Relaxed surfaces of In2TeZnAs2 (P3m1)

Miller indices refer to the conventional cell with roughly a = 4.3 Å, c = 10.6 Å. A slab's termination, or an adsorbate's site, needn't be the most stable one. Unless it was free, the lattice is the bulk crystal's, which may come from another functional.

A (01-14) slab (10 As, 10 In, 5 Te and 5 Zn atoms), relaxed in r2SCAN+rVV10 with the first 6 atoms held:
30
Lattice="4.3015 0 0 0 18.2569 0 0 0 23.165" pbc="T T F"
Te 0 7.696 11.529
Zn 2.151 9.256 11.475
As 0 1.516 11.662
In 2.151 3.018 11.69
As 0 13.689 11.66
In 2.151 15.194 11.683
As 0 7.473 7.041
Te 0 1.479 7.087
As 0 13.477 7.101
Zn 2.151 2.718 7.814
In 2.151 8.741 7.785
In 2.151 14.748 7.799
Zn 0 6.341 9.166
Te 2.151 4.727 9.414
As 2.151 10.678 9.526
In 0 12.196 9.451
As 2.151 16.737 9.5
In 0 18.224 9.516
Te 2.151 10.825 13.636
Zn 0 12.444 13.746
As 2.151 4.587 13.806
As 2.151 16.733 13.821
In 0 6.102 13.91
In 0 18.228 13.895
In 2.151 8.719 15.428
Zn 2.151 14.908 15.369
In 2.151 2.583 15.5
Te 0 13.639 16.076
As 0 1.317 16.203
As 0 7.461 16.185

A (11-20) slab (10 As, 10 In, 5 Te and 5 Zn atoms), relaxed in r2SCAN+rVV10:
30
Lattice="7.4503 0 0 0 10.5492 0 0 0 22.9429" pbc="T T F"
As 2.392 6.238 6.896
As 4.865 9.719 6.909
Te 0.026 2.778 6.988
Zn 2.282 3.976 7.626
In 4.682 7.187 7.648
In 7.145 0.096 7.682
Zn 6.335 3.632 9.229
In 1.369 6.908 9.233
In 3.849 10.442 9.242
Te 3.832 2.734 9.326
As 6.324 6.056 9.317
As 1.36 9.58 9.343
Te 0.085 2.741 11.471
Zn 2.584 3.693 11.471
As 2.552 6.113 11.471
In 5.067 6.919 11.471
As 5.031 9.61 11.471
In 0.086 10.44 11.471
Te 3.832 2.734 13.617
As 6.324 6.056 13.626
As 1.36 9.58 13.6
Zn 6.335 3.632 13.714
In 1.369 6.908 13.71
In 3.849 10.442 13.701
In 7.145 0.096 15.261
Zn 2.282 3.976 15.317
In 4.682 7.187 15.294
Te 0.026 2.778 15.955
As 2.392 6.238 16.047
As 4.865 9.719 16.034

A (01-14) slab (20 As, 20 In, 10 Te and 10 Zn atoms), relaxed in r2SCAN+rVV10 with the first 24 atoms held:
60
Lattice="4.3015 0 0 0 36.5138 0 0 0 25.1561" pbc="T T F"
Te 0 7.696 11.529
Zn 2.151 9.256 11.475
Te 0 25.953 11.529
Zn 2.151 27.512 11.475
As 0 1.516 11.662
In 2.151 3.018 11.69
As 0 13.689 11.66
In 2.151 15.194 11.683
As 0 19.773 11.662
In 2.151 21.274 11.69
As 0 31.946 11.66
In 2.151 33.451 11.683
Zn 0 12.296 13.627
Zn 0 30.553 13.627
Te 2.151 10.736 13.681
Te 2.151 28.993 13.681
As 2.151 4.556 13.814
In 0 6.058 13.843
As 2.151 16.729 13.812
In 0 18.234 13.836
As 2.151 22.813 13.814
In 0 24.315 13.843
As 2.151 34.986 13.812
In 0 36.491 13.836
As 0 7.474 7.027
As 0 13.327 7.047
Te 0 1.509 7.103
As 0 31.716 7.076
As 0 25.568 7.202
In 2.151 14.582 7.703
Zn 2.151 2.728 7.824
In 2.151 8.725 7.77
In 2.151 32.972 7.761
In 2.151 26.825 7.908
Zn 0 6.331 9.154
As 2.151 16.642 9.339
Te 2.151 22.689 9.32
Zn 0 24.295 9.287
Te 2.151 4.751 9.425
As 2.151 10.658 9.525
In 0 12.168 9.483
As 2.151 28.912 9.51
In 0 30.435 9.452
As 2.151 34.975 9.473
In 0 36.443 9.507
In 0 17.972 9.887
Zn 2.151 14.832 15.283
In 2.151 26.867 15.447
In 2.151 8.622 15.474
In 2.151 20.826 15.489
In 2.151 2.663 15.581
Zn 2.151 33.356 15.724
Te 0 31.868 15.879
Te 0 13.554 15.958
As 0 1.415 16.175
As 0 7.352 16.175
As 0 19.52 16.16
As 0 25.588 16.179
Zn 0 35.892 17.535
Te 2.151 34.718 18.122

A (01-13) slab (10 As, 10 In, 5 Te and 5 Zn atoms), relaxed in r2SCAN+rVV10 with the first 10 atoms held:
30
Lattice="4.3015 0 0 -2.1507 15.3681 0 0 0 26.3216" pbc="T T F"
Te 2.151 4.628 11.315
Zn 0 6.18 11.48
As 2.151 10.543 12.284
In 0 12.03 12.518
As 0 1.199 13.139
In 2.151 2.682 13.377
Te 0 7.337 13.872
Zn 2.151 8.888 14.037
As 0 13.252 14.841
In 2.151 14.739 15.075
As 2.151 4.989 6.956
In 0 6.104 7.841
As 2.151 11.051 7.769
Te 0 1.83 8.6
In 0 12.198 8.671
Zn 2.151 3.375 8.787
As 0 7.882 9.784
In 2.151 9.387 9.848
In 0 0.057 10.696
As 0 13.91 10.656
As 2.151 4.027 15.693
In 0 5.523 16.052
Te 2.151 10.131 16.416
Zn 0 11.706 16.703
In 2.151 1.933 17.173
As 0 0.556 17.547
In 2.151 7.838 17.962
As 0 6.482 18.527
Zn 2.151 13.834 18.736
Te 0 12.52 19.23

A (11-22) slab (12 As, 12 In, 6 Te and 6 Zn atoms), relaxed in r2SCAN+rVV10 with the first 14 atoms held:
36
Lattice="7.4503 0 0 0 11.3925 0 0 0 25.8858" pbc="T T F"
In 1.242 5.671 10.75
Te 0 0.965 11.153
Zn 2.483 1.84 11.51
As 1.242 8.138 11.755
In 3.725 8.92 12.074
As 2.483 4.072 12.42
In 4.967 4.859 12.741
Te 3.725 0.153 13.145
Zn 6.209 1.028 13.501
As 4.967 7.326 13.747
In 0 8.108 14.066
As 6.209 3.26 14.412
In 1.242 4.047 14.733
Te 0 10.733 15.136
Te 0.304 1.717 7.21
As 0.892 10.525 7.521
Zn 2.159 3.356 8.14
As 2.122 5.747 8.203
In 3.253 10.536 8.596
In 4.464 6.254 9.122
Te 3.914 1.777 9.213
Zn 6.457 2.578 9.387
As 4.937 8.854 9.662
In 0.031 9.773 10.004
As 6.227 4.801 10.344
Zn 2.532 0.062 15.573
As 1.311 6.552 15.694
In 3.846 7.275 16.166
As 2.525 2.362 16.309
In 4.913 3.334 16.85
Zn 5.837 11.212 17.171
Te 3.627 9.851 17.296
In 7.314 5.606 17.694
As 4.753 5.723 18.029
In 0.661 2.89 18.051
As 5.953 1.645 18.659
